Relaxed structures: Pnma NdScO3(001) on Pm-3m RbAu(110)

1 cell of NdScO3(001) on 2 of RbAu(110), with [100] along [1-10]; the film is strained by +1.1% and −1.3% in the plane and +0.3% along its normal. The learned potential PET-MAD placed the film on the substrate, for up to three pairs of terminations. DFT then relaxed up to 6 Å on each side of the interface, with the rest of the substrate held and the rest of the film rigid, and the same atoms of each slab alone.

The interface (16 Au, 14 Nd, 42 O, 16 Rb and 14 Sc atoms), relaxed in r2SCAN+rVV10:
102
Lattice="0 5.7226 0 -8.093 0 0 0 0 53.76" pbc="T T F"
Rb -4.05 2.87 6.524
Rb -0.003 2.87 6.524
Au -6.077 0.012 6.705
Au -2.031 0.012 6.705
Au -6.072 2.867 9.377
Au -2.025 2.867 9.377
Rb -4.05 0.004 9.456
Rb -0.003 0.004 9.456
Au -6.07 0 12.261
Au -2.023 0 12.261
Rb -4.046 2.861 12.261
Rb 0 2.861 12.261
Rb -4.046 0 15.122
Rb 0 0 15.122
Au -6.07 2.861 15.122
Au -2.023 2.861 15.122
Au -6.07 0 17.983
Au -2.023 0 17.983
Rb -4.046 2.861 17.983
Rb 0 2.861 17.983
Rb -4.046 0 20.845
Rb 0 0 20.845
Au -6.07 2.861 20.845
Au -2.023 2.861 20.845
Au -6.073 5.669 23.594
Au -2.029 5.67 23.594
Rb -4.051 2.828 23.787
Rb -0.004 2.839 23.755
Rb -4.057 0.087 26.428
Rb -0.011 0.155 26.397
Au -6.115 2.857 26.893
Au -2.002 2.858 26.895
O -5.848 5.124 28.55
O -2.282 5.124 28.559
O -0.022 0.985 29.125
Nd -4.064 3.929 29.445
Nd -0.021 4.318 29.402
Sc -6.122 1.156 29.498
Sc -2.012 1.156 29.512
O -4.067 1.557 29.875
O -6.544 2.988 30.562
O -1.584 2.989 30.565
O -6.424 0.211 31.243
O -1.72 0.213 31.266
O -4.066 4.361 31.674
Nd -0.021 1.585 32.142
Sc -6.095 4.142 32.25
Nd -4.068 0.995 32.312
Sc -2.037 4.131 32.273
O -0.015 3.928 32.829
O -2.52 2.433 33.369
O -5.596 2.479 33.398
O -5.669 5.347 33.892
O -2.494 5.261 33.947
O -0.02 1.08 34.452
Sc -6.069 1.276 35.042
Sc -2.023 1.276 35.04
Nd -4.08 3.876 34.965
Nd -8.063 4.4 35.119
O -4.03 1.467 35.631
O -1.561 3.02 36.138
O -6.476 2.928 36.194
O -6.473 0.067 36.684
O -1.556 0.155 36.737
O -4.03 4.325 37.246
Nd -8.061 1.54 37.758
Sc -6.072 4.139 37.835
Sc -2.025 4.138 37.836
Nd -4.078 1.014 37.911
O -0.021 3.942 38.425
O -2.487 2.395 38.928
O -5.668 2.485 38.985
O -5.669 5.347 39.479
O -2.494 5.261 39.535
O -0.02 1.08 40.039
Sc -6.069 1.276 40.63
Sc -2.023 1.276 40.627
Nd -4.08 3.876 40.553
Nd -8.063 4.4 40.706
O -4.03 1.467 41.218
O -1.561 3.02 41.725
O -6.476 2.928 41.781
O -6.514 0.078 42.28
O -1.555 0.128 42.306
O -4.033 4.319 42.906
Nd -8.071 1.494 43.44
Nd -4.03 1.025 43.511
Sc -6.041 4.145 43.471
Sc -2.018 4.156 43.45
O -8.077 3.905 44.02
O -5.712 2.373 44.527
O -2.335 2.371 44.501
O -5.704 5.372 45.111
O -2.361 5.374 45.108
O -8.078 1.094 46.139
Sc -5.973 1.514 46.28
Sc -2.087 1.512 46.263
Nd -8.078 4.294 46.315
Nd -4.03 4.331 46.509
O -4.029 1.01 46.861
O -1.924 3.317 47.146
O -6.138 3.321 47.159

The strained slab of Pnma NdScO3(001) alone (14 Nd, 42 O and 14 Sc atoms), relaxed in r2SCAN+rVV10:
70
Lattice="0 5.7226 0 -8.093 0 0 0 0 32" pbc="T T F"
O -5.996 4.917 6.79
O -2.131 4.922 6.8
O -0.023 1.538 6.992
Nd -0.02 3.863 7.349
Sc -6.179 1.012 7.629
Sc -1.96 1.015 7.646
Nd -4.063 3.915 7.604
O -4.068 1.485 7.831
O -6.486 2.887 8.78
O -1.646 2.893 8.78
O -6.471 0.201 9.39
O -1.698 0.21 9.421
O -4.071 4.39 9.803
Nd -0.025 1.574 10.349
Sc -6.115 4.134 10.394
Sc -2.027 4.125 10.419
Nd -4.074 1.018 10.453
O -0.02 3.914 11.002
O -2.539 2.432 11.538
O -5.59 2.478 11.565
O -5.673 5.341 12.056
O -2.499 5.255 12.111
O -0.024 1.074 12.615
Nd -4.084 3.87 13.129
Sc -6.074 1.271 13.206
Sc -2.027 1.271 13.204
Nd -8.067 4.395 13.283
O -4.035 1.462 13.794
O -1.565 3.015 14.301
O -6.481 2.923 14.358
O -6.477 0.062 14.848
O -1.561 0.15 14.901
O -4.034 4.319 15.41
Nd -8.065 1.534 15.922
Sc -6.076 4.133 15.999
Sc -2.029 4.133 16
Nd -4.082 1.008 16.075
O -0.026 3.936 16.589
O -2.491 2.39 17.091
O -5.672 2.48 17.149
O -5.673 5.341 17.643
O -2.499 5.255 17.698
O -0.024 1.074 18.203
Nd -4.084 3.87 18.717
Sc -6.074 1.271 18.793
Sc -2.027 1.271 18.791
Nd -8.067 4.395 18.87
O -4.035 1.462 19.382
O -6.481 2.923 19.945
O -1.565 3.015 19.889
O -6.519 0.073 20.444
O -1.559 0.123 20.47
O -4.037 4.314 21.069
Nd -8.075 1.488 21.604
Sc -6.046 4.139 21.635
Sc -2.022 4.151 21.614
Nd -4.034 1.02 21.675
O -8.082 3.9 22.183
O -5.716 2.368 22.691
O -2.339 2.366 22.665
O -5.708 5.366 23.274
O -2.365 5.368 23.272
O -8.082 1.088 24.303
Sc -5.977 1.508 24.444
Sc -2.091 1.506 24.427
Nd -8.082 4.288 24.479
Nd -4.034 4.326 24.673
O -4.033 1.005 25.025
O -6.143 3.315 25.323
O -1.928 3.311 25.31
